Relaxed structures from a DFT study of Ti on Ga's site at the intrinsic stacking fault on (111) in GaN (F-43m)

They can include metastable forms and reference structures, such as a clean host or a free molecule. Learned potentials proposed many of the starting structures, and made any amorphous part.

A guest at one site (Ga95N96Ti, charge +1), relaxed in r2SCAN:
192
Lattice="9.543 -5.5097 0 0 11.0193 0 0 0 20.7713" pbc="T T T"
Ga 4.777 -2.758 0.01
Ga 7.949 -2.752 0.01
Ga 3.205 -0.013 0.018
Ga 6.368 -0.002 0.01
Ga 1.591 2.782 0.018
Ga 4.776 2.757 0.01
Ga 7.948 2.752 0.01
Ga 0 5.516 0.01
Ga 3.182 5.516 0.01
Ga 6.357 5.508 0.01
Ga 9.52 5.496 0.018
Ga 1.591 8.261 0.01
N 0.002 0.001 1.949
N 3.18 0.001 1.949
N 1.591 2.753 1.949
N 4.772 -2.754 1.951
N 7.953 -2.754 1.951
N 6.362 0.001 1.951
N 4.772 2.755 1.951
N 7.953 2.755 1.951
N 0 5.51 1.951
N 3.182 5.509 1.951
N 6.363 5.51 1.951
N 1.591 8.265 1.951
Ga 6.362 -3.673 2.606
Ga 9.541 -3.671 2.606
Ga 4.775 -0.92 2.607
Ga 7.953 -0.918 2.606
Ga 3.184 1.838 2.606
Ga 6.363 1.837 2.606
Ga 1.591 4.595 2.607
Ga 4.772 4.592 2.606
Ga 7.95 4.59 2.607
Ga 0 7.346 2.606
Ga 3.182 7.346 2.606
Ga 1.591 10.098 2.606
N 6.362 -3.673 4.549
N 1.591 -0.918 4.548
N 4.771 -0.917 4.549
N 7.953 -0.918 4.549
N 0.001 1.837 4.548
N 3.181 1.837 4.548
N 6.363 1.837 4.549
N 1.591 4.591 4.549
N 4.772 4.592 4.549
N 7.954 4.592 4.549
N 0.001 7.346 4.549
N 3.181 7.346 4.549
Ga 7.953 -4.591 5.2
Ga 3.181 -1.837 5.2
Ga 6.362 -1.836 5.2
Ga 1.591 0.919 5.199
Ga 4.772 0.919 5.2
Ga 7.953 0.919 5.2
Ga 0 3.673 5.2
Ga 3.182 3.673 5.2
Ga 6.363 3.674 5.2
Ga 1.591 6.428 5.2
Ga 4.772 6.428 5.2
Ga 0.001 9.183 5.2
N 7.953 -4.591 7.146
N 3.181 -1.836 7.146
N 6.362 -1.836 7.146
N 1.591 0.919 7.146
N 4.772 0.919 7.146
N 7.953 0.919 7.146
N 0.001 3.673 7.146
N 3.182 3.673 7.146
N 6.363 3.674 7.146
N 1.591 6.428 7.146
N 4.772 6.428 7.146
N 0.001 9.183 7.146
Ga 4.772 -2.755 7.794
Ga 7.953 -2.754 7.794
Ga 0.001 0 7.794
Ga 3.182 0 7.794
Ga 6.363 0 7.794
Ga 1.591 2.755 7.794
Ga 4.772 2.755 7.794
Ga 7.953 2.755 7.794
Ga 0.001 5.51 7.794
Ga 3.182 5.51 7.794
Ga 6.363 5.51 7.794
Ga 1.591 8.264 7.794
N 4.772 -2.755 9.742
N 7.953 -2.754 9.742
N 0 0 9.743
N 3.182 0 9.743
N 6.363 0 9.742
N 1.591 2.755 9.743
N 4.772 2.755 9.742
N 7.953 2.755 9.742
N 0.001 5.51 9.742
N 3.182 5.51 9.742
N 6.362 5.51 9.742
N 1.591 8.265 9.742
Ga 7.952 -4.591 10.383
Ga 3.182 -1.837 10.383
Ga 6.362 -1.836 10.383
Ga 1.591 0.919 10.382
Ga 4.773 0.919 10.383
Ga 7.953 0.919 10.383
Ga 0 3.674 10.383
Ga 3.182 3.674 10.383
Ga 6.363 3.674 10.383
Ga 1.591 6.428 10.383
Ga 4.772 6.428 10.384
Ga 0 9.182 10.383
N 7.952 -4.591 12.336
N 3.182 -1.837 12.336
N 6.362 -1.836 12.337
N 1.591 0.919 12.337
N 4.773 0.919 12.336
N 7.953 0.919 12.336
N 0 3.674 12.336
N 3.182 3.674 12.336
N 6.363 3.673 12.337
N 1.591 6.428 12.337
N 4.772 6.428 12.336
N 0 9.182 12.336
Ga 4.772 -2.755 12.973
Ga 7.952 -2.754 12.969
Ga 3.183 -0.001 12.966
Ga 6.364 0 12.973
Ga 1.591 2.757 12.966
Ga 4.773 2.756 12.969
Ga 7.952 2.754 12.973
Ga 0 5.511 12.973
Ga 3.182 5.511 12.973
Ga 6.361 5.51 12.973
Ga 9.542 5.509 12.966
Ga 1.591 8.263 12.969
N 4.773 -2.755 14.93
N 7.953 -2.755 14.932
N 3.183 -0.001 14.929
N 6.363 0 14.93
N 1.591 2.757 14.929
N 4.771 2.755 14.932
N 7.952 2.755 14.93
N 0.001 5.511 14.93
N 3.181 5.511 14.93
N 6.362 5.509 14.93
N 9.542 5.509 14.929
N 1.591 8.265 14.932
Ga 9.541 -3.671 15.542
Ga 3.184 1.838 15.542
Ga 1.591 10.098 15.542
Ga 4.777 -0.921 15.568
Ga 7.954 -0.916 15.569
Ga 6.364 1.835 15.57
Ga 9.541 1.837 15.569
Ga 1.591 4.598 15.568
Ga 4.771 4.594 15.569
Ga 7.948 4.589 15.568
Ga 3.184 7.346 15.569
Ga 6.361 7.344 15.569
N 6.364 -3.673 17.525
N 1.591 -0.898 17.534
N 4.774 -0.919 17.525
N 7.954 -0.919 17.525
N 0.017 1.827 17.534
N 3.164 1.827 17.534
N 6.36 1.836 17.525
N 1.591 4.594 17.525
N 4.77 4.59 17.525
N 7.951 4.59 17.525
N 0.001 7.349 17.525
N 3.181 7.349 17.525
Ga 6.367 -1.839 18.178
Ga 9.542 -1.808 18.184
Ti 1.591 0.919 18.174
Ga 4.797 0.906 18.184
Ga 7.953 0.919 18.177
Ga 3.183 3.702 18.184
Ga 6.358 3.671 18.178
Ga 9.52 3.658 18.184
Ga 1.591 6.434 18.178
Ga 4.772 6.428 18.177
Ga 7.928 6.415 18.184
Ga 3.205 9.168 18.184
N 7.952 -4.59 20.124
N 3.181 -1.837 20.124
N 6.362 -1.836 20.123
N 1.591 0.919 20.101
N 4.773 0.919 20.124
N 7.953 0.919 20.122
N -0.001 3.674 20.124
N 3.183 3.674 20.124
N 6.363 3.674 20.123
N 1.591 6.428 20.123
N 4.772 6.428 20.122
N 0.001 9.182 20.124

A guest at one site (Ga95N96Ti, charge +1), relaxed in r2SCAN:
192
Lattice="9.543 -5.5097 0 0 11.0193 0 0 0 20.7713" pbc="T T T"
Ga 4.776 -2.756 0.004
Ga 7.951 -2.725 0.01
Ti 0 0.001 0.001
Ga 3.206 -0.012 0.01
Ga 6.362 0.001 0.003
Ga 7.929 2.741 0.01
Ga 1.592 2.784 0.01
Ga 4.767 2.753 0.004
Ga 0 5.516 0.004
Ga 3.181 5.511 0.003
Ga 6.337 5.498 0.01
Ga 1.614 8.25 0.01
N 4.771 -2.754 1.949
N 0 0.001 1.928
N 6.362 0.001 1.948
N 4.772 2.756 1.949
N 0 5.511 1.949
N 3.181 5.511 1.948
N 7.951 -2.753 1.95
N 3.182 0.002 1.95
N 1.592 2.756 1.95
N 7.953 2.755 1.95
N 6.361 5.512 1.95
N 1.59 8.264 1.95
Ga 6.358 -3.67 2.607
Ga 1.614 -0.931 2.615
Ga 4.777 -0.919 2.607
Ga 7.952 -0.911 2.607
Ga 3.185 1.84 2.607
Ga 6.357 1.834 2.607
Ga 0 1.865 2.615
Ga 1.591 4.598 2.607
Ga 4.766 4.59 2.607
Ga 7.929 4.579 2.615
Ga 0 7.343 2.607
Ga 3.185 7.344 2.607
N 6.362 -3.672 4.548
N 1.589 -0.916 4.546
N 4.771 -0.917 4.548
N 7.952 -0.918 4.548
N 0 1.836 4.546
N 3.181 1.838 4.548
N 6.362 1.838 4.548
N 1.591 4.592 4.548
N 4.772 4.593 4.548
N 7.954 4.594 4.546
N 0 7.347 4.548
N 3.181 7.347 4.548
Ga 7.95 -4.589 5.203
Ga 3.184 -1.837 5.204
Ga 6.362 -1.835 5.203
Ga 1.593 0.921 5.203
Ga 4.772 0.919 5.203
Ga 7.952 0.919 5.203
Ga 0 3.678 5.204
Ga 3.181 3.675 5.203
Ga 6.359 3.673 5.204
Ga 1.591 6.429 5.203
Ga 4.771 6.429 5.203
Ga 0 9.181 5.203
N 7.953 -4.59 7.144
N 3.18 -1.835 7.145
N 6.362 -1.835 7.146
N 1.59 0.919 7.144
N 4.772 0.92 7.146
N 7.953 0.919 7.146
N 0 3.673 7.145
N 3.181 3.674 7.146
N 6.363 3.675 7.145
N 1.59 6.429 7.146
N 4.771 6.429 7.146
N 0 9.184 7.144
Ga 4.771 -2.754 7.798
Ga 7.952 -2.754 7.798
Ga 0 0.001 7.798
Ga 3.181 0.002 7.798
Ga 6.362 0.001 7.798
Ga 1.591 2.756 7.798
Ga 4.772 2.756 7.798
Ga 7.953 2.756 7.798
Ga 0 5.511 7.798
Ga 3.181 5.511 7.798
Ga 6.362 5.511 7.798
Ga 1.59 8.265 7.798
N 4.771 -2.753 9.743
N 7.952 -2.754 9.743
N 0 0.001 9.742
N 3.181 0.001 9.743
N 6.362 0.001 9.743
N 1.591 2.756 9.743
N 4.772 2.756 9.743
N 7.953 2.756 9.743
N 0 5.51 9.743
N 3.181 5.511 9.743
N 6.362 5.511 9.743
N 1.59 8.266 9.743
Ga 7.952 -4.59 10.388
Ga 3.181 -1.835 10.388
Ga 6.362 -1.835 10.388
Ga 1.59 0.919 10.388
Ga 4.772 0.92 10.388
Ga 7.952 0.919 10.388
Ga 0 3.674 10.388
Ga 3.181 3.674 10.388
Ga 6.362 3.674 10.388
Ga 1.59 6.429 10.388
Ga 4.771 6.429 10.388
Ga 0 9.184 10.388
N 7.952 -4.59 12.337
N 3.181 -1.835 12.337
N 6.362 -1.835 12.337
N 1.59 0.919 12.337
N 4.771 0.92 12.337
N 7.952 0.919 12.337
N 0 3.674 12.337
N 3.181 3.674 12.337
N 6.362 3.674 12.337
N 1.59 6.429 12.337
N 4.771 6.429 12.337
N 0 9.184 12.337
Ga 4.771 -2.754 12.976
Ga 7.952 -2.753 12.976
Ga 0 0.001 12.975
Ga 3.181 0.001 12.976
Ga 6.362 0.001 12.976
Ga 1.591 2.756 12.976
Ga 4.771 2.756 12.976
Ga 7.952 2.755 12.976
Ga 0 5.511 12.976
Ga 3.181 5.511 12.976
Ga 6.361 5.511 12.976
Ga 1.59 8.265 12.976
N 4.771 -2.754 14.932
N 7.952 -2.753 14.931
N 0 0.001 14.932
N 3.182 0.001 14.931
N 6.362 0.001 14.931
N 1.591 2.756 14.931
N 4.771 2.756 14.932
N 7.952 2.755 14.931
N 0 5.511 14.932
N 3.181 5.511 14.931
N 6.361 5.511 14.931
N 1.59 8.265 14.931
Ga 6.361 -3.671 15.567
Ga 1.592 -0.918 15.564
Ga 4.772 -0.917 15.57
Ga 7.952 -0.916 15.57
Ga 0 1.84 15.564
Ga 3.182 1.838 15.567
Ga 6.361 1.837 15.57
Ga 1.591 4.594 15.57
Ga 4.77 4.593 15.57
Ga 7.95 4.591 15.564
Ga 0 7.346 15.567
Ga 3.181 7.346 15.57
N 6.362 -3.672 17.529
N 1.592 -0.918 17.527
N 4.772 -0.918 17.527
N 7.953 -0.916 17.527
N 0 1.84 17.527
N 3.18 1.837 17.529
N 6.361 1.837 17.527
N 1.59 4.594 17.527
N 4.77 4.592 17.527
N 7.951 4.592 17.527
N 0 7.348 17.529
N 3.182 7.347 17.527
Ga 7.95 -4.589 18.14
Ga 1.593 0.921 18.14
Ga 0 9.181 18.14
Ga 3.186 -1.838 18.166
Ga 6.363 -1.833 18.167
Ga 4.773 0.917 18.167
Ga 7.95 0.919 18.167
Ga 0 3.68 18.166
Ga 3.18 3.677 18.167
Ga 6.357 3.671 18.166
Ga 1.593 6.429 18.167
Ga 4.77 6.427 18.167
N 7.97 -4.6 20.131
N 3.183 -1.837 20.122
N 6.363 -1.837 20.122
N 1.573 0.91 20.131
N 4.769 0.919 20.122
N 7.953 0.922 20.122
N 0 3.677 20.122
N 3.179 3.673 20.122
N 6.36 3.673 20.122
N 1.59 6.431 20.122
N 4.773 6.428 20.122
N 0 9.204 20.131
